Relaxed structures: amorphous As5Se68Te27

A learned potential made each cell by melting and quenching, and DFT then relaxed it at 0 K.

A cell of the glass, with its volume free (As4Se67Te27), relaxed in r2SCAN+rVV10:
98
Lattice="14.5928 0 0 0 14.5928 0 0 0 14.5928" pbc="T T T"
Se 8.297 9.932 0.063
Se 1.427 9.12 0.349
Te 4.74 5.216 0.675
Se 0.558 2.971 0.906
Te 11.933 5.045 0.989
Se 9.678 1.395 1.067
Se 8.777 4.926 1.396
Se 7.403 1.045 1.6
Se 14.487 5.11 1.695
Te 6.723 6.66 1.904
Se 13.005 9.201 1.881
Se 10.835 14.224 2.071
Se 9.175 10.63 2.169
Se 2.463 13.267 2.182
Se 4.821 10.635 2.268
Te 3.943 1.265 2.563
Te 4.143 8.161 2.783
Se 0.296 13.95 2.815
Se 12.275 11.132 3.098
Se 6.878 13.119 3.301
Te 0.128 8.143 3.431
Se 5.151 3.398 3.578
Se 9.487 4.925 3.647
Se 8.057 9.505 3.885
Te 7.519 2.499 3.95
Se 10.319 7.188 4.041
Se 14.177 12.069 4.112
Se 11.38 0.542 4.192
Te 2.222 4.861 4.328
Se 0.884 2.663 4.382
Te 13.108 3.555 4.529
Te 5.919 11.042 4.54
Se 3.908 0.287 4.976
Se 4.37 8.279 5.304
Se 13.458 7.869 5.608
Te 2.525 11.899 5.58
Te 10.04 13.346 5.59
Te 6.405 14.48 5.579
Te 6.936 7.278 5.89
Se 9.769 7.2 6.287
Se 3.588 4.728 6.447
Se 7.256 3.55 6.538
Se 13.769 10.008 6.562
Se 12.559 2.2 6.682
Se 10.271 2.83 6.794
Se 1.449 10.092 7.121
Se 1.202 0.68 7.493
Se 5.951 1.938 7.52
Te 1.725 6.338 7.573
Se 10.841 13.852 7.906
Se 0.03 4.399 8.035
Te 3.032 13.461 8.007
Se 10.275 4.756 8.183
Se 6.964 10.622 8.232
Te 10.055 10.019 8.284
Se 6.46 7.496 8.379
Se 12.957 12.833 8.425
Se 4.511 10.836 8.469
Se 5.256 5.532 9.05
Se 14.247 0.043 9.165
Se 10.231 7.743 9.538
Se 0.302 7.957 9.484
Se 3.218 6.597 9.639
Te 3.083 2.555 9.7
Se 8.553 1.384 9.863
Te 6.319 0.195 10.348
Te 0.644 3.776 10.43
Se 10.634 3.99 10.366
Se 9.666 11.402 10.381
As 7.253 11.189 10.611
Se 4.076 10.112 10.726
Se 13.562 6.62 10.816
Se 3.367 14.062 10.794
As 8.432 4.734 11.303
Te 2.279 11.833 11.323
Se 11.939 0.825 11.356
Se 9.73 0.115 11.479
Se 7.111 8.914 11.5
Se 4.484 3.474 11.638
As 9.498 8.569 11.689
Se 12.728 12.094 12.29
As 0.446 9.217 12.698
Se 9.287 6.449 12.796
Se 0.039 6.883 12.939
Se 12.728 9.861 12.985
Te 6.606 0.679 13.207
Se 8.128 3.366 13.181
Se 12.296 4.345 13.189
Se 4.32 6.678 13.193
Te 12.677 1.796 13.631
Te 3.807 1.966 13.623
Se 1.694 3.699 13.575
Te 0.832 14.504 13.571
Se 8.205 12.049 13.683
Te 5.668 12.706 13.947
Te 3.822 9.043 14.009
Se 13.343 13.207 14.309
Se 2.419 12.63 14.38

A cell of the glass, with its volume free (As6Se69Te27), relaxed in r2SCAN+rVV10:
102
Lattice="14.8252 0 0 0 14.8252 0 0 0 14.8252" pbc="T T T"
Se 4.542 5.996 0.016
Se 12.65 6.465 0.048
Se 12.688 10.248 0.332
Se 4.688 9.417 0.804
Se 11.837 0.807 0.858
Se 8.999 2.588 1.087
Se 7.145 4.065 1.139
Se 8.604 5.965 1.194
Se 14.498 7.327 1.212
Se 9.077 12.448 1.172
Te 7.185 9.474 1.272
Te 0.894 4.948 1.387
Se 1.716 10.152 1.469
Te 6.696 0.098 1.734
Te 14.393 11.388 2.026
Se 4.925 1.844 2.237
Se 11.234 8.427 2.593
Se 1.723 13.371 2.661
Se 2.931 4.704 2.758
Se 7.542 7.395 2.768
Se 0.591 0.593 3.043
Te 5.578 12.609 2.959
Se 14.035 3.934 3.12
Te 12.859 0.224 3.164
Se 1.639 8.473 3.28
Se 11.304 6.299 3.52
As 3.869 7.595 3.615
Te 11.432 12.095 3.712
Se 10.135 9.886 4.168
Se 9.257 0.628 4.447
As 7.12 4.046 4.398
Se 5.483 2.315 4.492
Se 9.34 2.954 4.57
Te 3.718 13.605 4.639
Te 13.585 5.872 4.668
Se 6.72 9.605 4.822
Se 4.384 9.526 4.995
Se 2.963 5.988 5.229
Se 14.398 9.156 5.745
Te 12.676 12.693 6.12
Se 0.162 11.398 6.237
Te 9.168 6.922 6.344
Te 8.264 12.354 6.354
Se 6.257 4.491 6.632
Se 12.358 8.52 6.659
Te 9.869 14.589 6.847
Se 5.429 14.112 6.888
Se 7.504 8.771 6.98
Se 12.374 1.668 7.328
Se 3.916 1.029 7.395
Se 3.224 7.009 7.486
Te 12.319 4.222 7.637
Te 1.692 14.543 7.606
Se 8.245 5.027 7.761
Se 1.417 3.423 8.04
Te 1.052 5.906 8.215
Te 3.096 10.849 8.342
Te 9.749 11.123 8.448
Se 12.595 7.246 8.708
Se 5.616 10.856 8.765
Se 13.376 13.33 9.143
As 13.563 0.886 9.329
Se 5.006 4.662 9.502
Se 2.217 12.95 9.534
Se 6.968 14.392 9.526
Se 10.893 13.056 9.622
Se 10.998 4.355 9.909
Se 10.113 2.204 10.043
Se 10.763 7.999 10.014
Te 6.252 8.642 9.986
Se 0.374 8.587 10.226
Te 2.028 2.536 10.449
Se 6.303 3 10.396
Te 4.928 0.744 10.62
Se 13.537 10.149 11.019
Se 11.84 1.071 11.12
Se 2.359 9.324 11.183
Se 4.021 5.727 11.426
Se 8.476 14.433 11.354
Se 8.143 9.095 11.701
Se 1.206 4.407 11.912
Se 8.764 5.728 12.031
Se 8.333 12.162 11.992
As 11.857 8.744 12.075
Se 4.436 11.61 12.429
Se 13.093 6.699 12.565
Se 1.744 14.051 12.774
Se 14.053 3.481 12.861
Se 10.396 4.505 13.129
As 5.403 4.554 13.08
Se 2.275 8.114 13.283
Te 12.517 11.98 13.349
Te 5.616 0.626 13.495
Se 8.021 7.539 13.514
Se 9.312 2.459 13.573
As 4.652 8.057 13.562
Se 4.02 2.645 13.706
Te 6.586 12.215 13.84
Se 14.581 14.574 13.88
Te 3.008 12.428 14.401
Te 10.447 13.748 14.428
Te 0.189 2.124 14.796

A cell of the glass, with its volume free (As4Se67Te27), relaxed in r2SCAN+rVV10:
98
Lattice="14.6243 0 0 0 14.6243 0 0 0 14.6243" pbc="T T T"
Se 8.941 7.559 0.008
Se 2.238 1.636 0.082
Se 7.47 4.171 0.151
Se 11.909 6.184 0.201
Te 4.125 6.13 0.73
Se 11.515 0.405 1
Se 3.616 8.652 1.12
Se 7.627 2.1 1.332
Se 10.919 4.354 1.471
Se 9.691 9.219 1.493
Se 7.083 11.873 1.619
Te 13.877 1.158 1.651
Se 12.54 7.896 1.681
Te 2.78 12.199 1.747
Se 0.275 7.85 2.02
Se 0.276 11.878 2.246
Te 2.26 3.535 2.346
Te 5.834 13.841 2.547
As 5.055 9.288 2.941
Se 11.64 10.99 2.876
Se 9.129 2.367 3.132
Se 6.246 7.167 3.062
Se 14.224 13.852 3.345
Te 12.437 4.172 3.442
Te 10.089 12.771 3.605
Te 5.647 3.422 3.823
Se 3.246 1.83 3.889
As 0.093 6.569 4.095
Se 2.284 5.594 4.208
Se 3.082 9.075 4.321
Se 8.15 4.095 4.39
Se 11.164 6.234 4.518
Se 7.074 14.344 4.741
Se 3.745 12.413 5.162
Se 6.975 7.288 5.309
Te 8.974 8.837 5.294
Se 11.389 13.786 5.535
Se 0.613 3.375 5.833
Se 0.47 8.293 5.799
Se 7.728 11.054 5.775
Te 1.257 14.254 5.863
Te 4.582 4.2 6.305
Se 12.851 8.787 6.269
Te 5.018 14.281 6.386
Se 14.118 1.335 6.52
Te 3.66 10.161 6.548
As 10.523 5.79 6.776
Se 8.973 0.957 6.949
Se 11.624 3.663 6.889
Se 11.119 11.993 7.201
Se 6.628 4.263 7.789
Te 0.226 4.977 7.75
Te 3.981 7.177 7.998
Se 12.072 7.381 7.984
Te 6.583 10.614 8.004
Te 13.472 11.614 7.993
Te 6.867 1.733 8.187
Se 2.333 13.96 8.301
Se 10.447 0.721 8.77
Se 2.498 5.23 8.905
As 10.865 3.071 9.116
Se 1.762 1.342 9.333
Se 9.981 10.045 9.282
Se 1.219 9.466 9.494
Se 8.316 11.723 9.589
Se 13.427 13.575 9.76
Se 8.539 6.084 9.906
Se 3.48 8.863 9.882
Se 12.982 2.45 10.036
Se 4.025 1.698 10.153
Se 5.434 13.182 10.352
Se 7.174 7.837 10.633
Se 10.571 6.184 11.034
Se 11.467 10.713 11.036
Te 14.55 8.142 11.217
Se 13.474 4.406 11.281
Te 6.864 0.461 11.413
Se 0.319 12.96 11.407
Te 3.744 3.757 11.615
Te 5.989 11.222 11.899
Se 9.808 14.432 12.177
Se 10.539 4.128 12.396
Se 8.282 3.608 12.637
Se 6.049 7.04 12.589
Se 10.504 9.253 12.68
Se 3.549 10.935 12.658
Te 0.274 2.946 13.078
Te 13.547 11.697 13.223
Te 12.121 14.592 13.155
Se 2.642 6.45 13.302
Se 0.352 9.494 13.311
Se 6.473 0.008 13.842
Se 4.213 2.723 13.912
Se 2.908 12.844 13.899
Se 6.801 8.567 14.166
Te 0.471 5.405 14.29
Te 8.647 13.261 14.447
Se 10.777 10.755 14.543

A cell of the glass, with its volume free (As6Se69Te27), relaxed in r2SCAN+rVV10:
102
Lattice="14.9493 0 0 0 14.9493 0 0 0 14.9493" pbc="T T T"
Se 12.231 13.686 0.048
Se 9.156 11.032 0.064
Se 3.406 6.672 0.205
Te 9.214 2.733 0.414
Se 11.688 5.882 0.59
Te 3.842 13.995 0.556
As 5.048 10.674 0.934
Se 12.046 11.529 0.941
Se 2.663 10.264 1.292
Se 5.936 8.418 1.369
Se 7.764 13.995 1.445
Se 14.167 1.874 1.528
Se 0.223 7.725 1.566
Se 8.15 11.681 2.046
Se 14.45 14.487 2.149
Se 10.272 1.452 2.364
Se 5.769 14.578 2.367
Te 14.15 11.404 2.474
Te 13.114 8.481 2.804
Se 12.202 5.966 2.898
Te 12.388 2.745 3.093
Se 4.829 4.322 3.122
Se 1.832 6.875 3.325
Se 3.298 2.588 3.367
Se 9.422 7.424 3.507
Te 2.213 10.837 3.745
Se 2.895 13.379 3.705
Se 0.922 14.595 4.097
Se 7.814 8.863 4.31
Se 4.071 5.748 4.826
Se 13.026 12.005 4.757
Se 7.628 2.698 4.929
Se 8.87 12.122 4.955
Te 0.021 6.117 5.095
Se 9.714 14.301 5.12
Te 4.383 9.297 5.324
Te 7.253 0.243 5.442
Te 12.965 0.663 5.441
Se 0.109 3.719 5.359
Se 11.027 7.389 5.401
Te 4.08 1.436 5.564
Se 5.38 11.59 5.851
Se 11.135 4.233 6.204
Te 6.639 7.482 6.19
Se 13.805 10.471 6.311
Se 10.146 9.064 6.702
Se 11.14 1.969 6.764
Se 7.157 3.891 6.86
Se 1.659 7.112 6.955
Te 1.192 11.419 7.005
Te 4.515 3.759 7.147
Se 8.012 11.858 7.265
Se 12.871 5.14 7.576
Te 4.138 12.962 7.649
Se 13.252 14.116 7.603
As 0.674 13.962 7.8
Se 8.378 8.182 8.072
Te 10.426 12.105 8.107
Se 5.123 6.236 8.601
Se 5.507 1.967 8.942
Se 0.743 6.371 8.96
Se 11.715 6.494 9.13
Se 3.589 9.574 9.505
Te 10.428 14.561 9.504
Se 1.893 4.399 9.614
Se 3.936 0.459 9.748
Se 6.776 11.208 9.974
As 4.46 11.75 10.043
Te 1.15 10.03 10.202
Te 10.542 10.122 10.157
Se 0.615 13.499 10.157
Se 0.226 0.899 10.46
Se 8.219 0.032 10.646
Te 6.578 7.706 10.618
Te 3.913 5.406 10.821
As 11.351 5.066 11.022
Se 13.619 4.267 11.124
Se 8.117 5.695 11.07
Te 2.441 1.418 11.673
Se 13.369 10.064 12.041
Se 10.116 11.665 12.055
Se 11.35 6.998 12.527
Se 13.621 7.676 12.479
Se 1.713 9.015 12.556
Se 8.028 8.683 12.707
Se 5.371 1.449 12.836
Se 6.991 4.529 12.786
Te 7.481 11.164 12.761
Se 8.745 14.662 12.903
Se 13.501 13.356 13.005
Se 13.565 3.197 13.222
Te 10.499 1.574 13.273
Se 5.143 14.005 13.396
Te 2.232 5.168 13.474
Se 4.725 10.487 13.554
Se 0.616 12.532 13.697
As 0.02 10.123 13.864
As 5.536 7.502 14.153
Se 7.226 5.773 14.749
Se 4.955 2.542 14.826
Te 14.055 5.247 14.786
Te 2.415 2.792 14.925

A cell of the glass, with its volume free (As4Se67Te27), relaxed in r2SCAN+rVV10:
98
Lattice="14.6941 0 0 0 14.6941 0 0 0 14.6941" pbc="T T T"
Te 4.597 4.465 0.452
Se 0.732 9.718 0.498
Te 9.908 8.688 0.638
Se 3.639 13.003 0.713
Se 7.465 1.985 0.758
Se 4.716 9.449 0.763
Te 6.425 12.804 1.087
Se 6.531 5.932 1.288
Se 9.087 12.616 1.551
Se 10.778 4.875 1.815
Se 2.532 4.819 1.947
Se 11.757 9.81 2.037
Se 12.451 13.439 2.156
Te 3.064 0.801 2.331
Te 3.308 10.999 2.258
Se 0.188 14.125 2.257
Se 13.744 2.308 2.359
Se 13.059 4.577 2.384
Te 13.498 8.013 2.536
Te 6.387 0.706 2.959
Se 9.936 1.995 2.97
Se 8.166 8.02 3.213
Se 2.853 3.174 3.573
Se 9.587 4.377 3.827
Se 2.079 8.256 3.761
Se 6.968 9.946 3.855
Te 8.537 11.947 3.935
Se 8.706 0.499 4.214
Se 0.87 13.343 4.334
Se 11.917 13.739 4.366
Se 4.262 7.865 4.551
Te 6.675 3.485 4.766
Te 12.685 1.491 4.919
Te 12.358 6.865 4.87
Se 9.435 7.074 4.904
Se 5.6 13.644 4.941
Se 13.903 10.589 5.224
Se 3.928 0.519 5.58
As 3.923 5.791 5.73
Te 1.549 9.816 5.877
Te 0.037 5.59 6.043
Te 0.335 0.642 6.22
Se 6.267 5.561 6.232
Se 12.345 9.137 6.195
Se 5.132 2.294 6.532
Se 9.963 11.537 7.178
Te 6.237 8.602 7.566
Se 13.149 13.237 7.775
Se 6.99 14.634 7.788
Se 3.247 6.583 7.921
Te 12.911 5.734 8.093
Te 7.727 12.191 8.229
Se 13.749 2.216 8.283
Se 9.318 3.988 8.259
Te 4.733 10.736 8.286
Se 10.378 0.517 8.379
Se 2.406 4.461 8.459
Te 0.983 11.209 8.723
Se 11.691 11.63 8.805
Se 9.658 7.772 9.041
Se 2.392 13.371 8.988
Se 13.418 8.07 9.137
As 12.592 0.372 9.361
As 4.439 3.438 9.48
Se 2.813 9.723 9.73
Se 7.198 1.104 9.833
As 9.406 2.142 9.849
Se 7.583 8.522 9.797
Se 10.095 5.625 9.865
Se 5.659 5.428 9.97
Te 1.587 1.758 10.769
Te 14.589 4.046 10.878
Se 12.094 3.061 11.124
Se 9.352 11.898 11.186
Te 2.775 13.332 11.527
Te 14.098 7.6 11.558
Se 3.491 3.14 11.726
Se 14.347 11.184 11.938
Te 6.879 4.233 11.966
Se 0.317 13.464 12.114
Se 11.854 6.878 12.545
Se 7.738 10.941 12.596
Se 8.289 6.18 12.699
Te 11.185 12.854 12.673
Se 10.623 8.875 12.873
Se 2.762 7.466 13.018
Se 6.763 13.084 13.249
Se 11.27 3.33 13.289
Se 3.646 9.56 13.336
Se 0.216 4.436 13.476
Se 9.658 14.682 13.701
Se 5.951 1.125 13.918
Se 13.557 10.674 14.102
Se 6.905 7.42 14.203
Se 11.492 1.286 14.425
Te 3.156 1.629 14.389
Te 0.2 2.092 14.407
Se 0.835 7.452 14.568

A cell of the glass, with its volume free (As6Se69Te27), relaxed in r2SCAN+rVV10:
102
Lattice="14.8178 0 0 0 14.8178 0 0 0 14.8178" pbc="T T T"
Te 10.66 2.322 0.005
As 0.521 11.99 0.062
Se 2.562 10.789 0.277
Se 2.831 2.438 0.6
Se 4.85 3.581 0.743
Se 11.529 7.564 0.676
Te 3.869 14.786 0.671
Se 4.415 7.38 0.966
As 6.808 6.851 1.217
Se 1.268 6.081 1.307
Se 5.914 12.422 1.407
Se 10.415 12.903 1.429
Se 1.126 13.559 1.824
Se 12.429 5.909 2.065
Te 7.243 0.38 2.223
Se 11.963 14.363 2.222
Se 13.496 10.555 2.337
Se 10.246 2.975 2.417
Se 7.88 2.839 2.509
Te 10.212 9.064 2.46
Se 4.079 8.94 2.657
Se 14.503 6.782 2.831
Se 6.858 8.019 3.332
Te 13.924 13.005 3.442
Se 9.114 12.256 3.527
Se 14.528 0.997 3.697
Te 9.152 7.004 3.932
Se 4.328 1.101 4.056
Se 12.31 9.498 4.067
Te 4.315 5.374 4.209
Se 5.263 12.015 4.409
Se 1.501 11.112 4.54
Se 3.628 7.736 4.738
Se 2.008 4.474 4.753
Se 12.798 3.975 4.997
Te 6.022 14.363 5.135
Te 10.605 12.966 5.32
Te 2.321 0.776 5.685
Te 0.264 9.249 5.731
Se 9.71 0.569 6.011
Te 13.633 1.734 5.957
Se 7.667 9.833 6.19
Te 3.644 11.262 6.278
Se 13.727 5.565 6.476
Se 5.87 3.073 6.799
Se 9.396 4.167 6.771
Te 7.112 5.982 6.895
Se 2.079 3.785 7.002
Se 11.826 6.835 7.002
Se 0.134 13.462 7.041
Se 4.986 7.537 7.389
Te 8.846 8.113 7.728
Se 3.549 0.057 7.781
Te 11.363 0.67 7.926
As 13.256 11.927 7.907
Te 6.115 10.733 8.022
Te 7.817 2.34 8.09
Se 14.728 10.011 8.132
Se 7.451 12.938 8.341
Se 1.772 5.699 8.451
Se 9.666 12.075 8.466
Te 10.492 5.523 8.815
As 4.156 2.052 9.161
As 0.84 13.923 9.335
Te 4.966 7.295 9.935
Se 3.152 9.022 9.881
Se 2.291 12.027 9.857
Se 4.553 12.808 9.93
Se 9.967 0.25 10.146
Se 6.181 1.196 10.052
Se 3.314 5.239 10.102
Se 13.723 12.623 10.142
Se 0.847 2.442 10.495
Se 7.769 4.716 10.495
Te 10.126 10.867 10.631
Se 10.571 7.499 10.951
Se 2.818 1.32 11.118
Se 10.612 2.205 11.305
Se 6.613 10.162 11.67
Se 5.738 12.42 12.015
As 8.42 2.996 12.109
Se 0.737 4.153 12.106
Te 7.999 6.743 12.321
Te 12.618 7.215 12.381
Se 10.797 12.654 12.408
Se 13.408 9.657 12.547
Se 1.665 7.709 12.623
Te 2.997 9.994 12.624
Se 5.439 6.133 13.032
Se 0.85 13.47 12.955
Te 5.22 0.436 13.148
Se 5.48 3.731 13.268
Se 13.73 14.664 13.428
Se 13.773 3.458 13.474
Se 5.49 9.256 13.517
Se 9.504 4.434 13.737
Te 11.657 10.867 14.015
Te 7.933 0.129 14.183
Se 0.411 7.725 14.538
Se 7.492 12.353 14.534
Se 7.913 8.497 14.644
Se 14.484 1.647 14.783
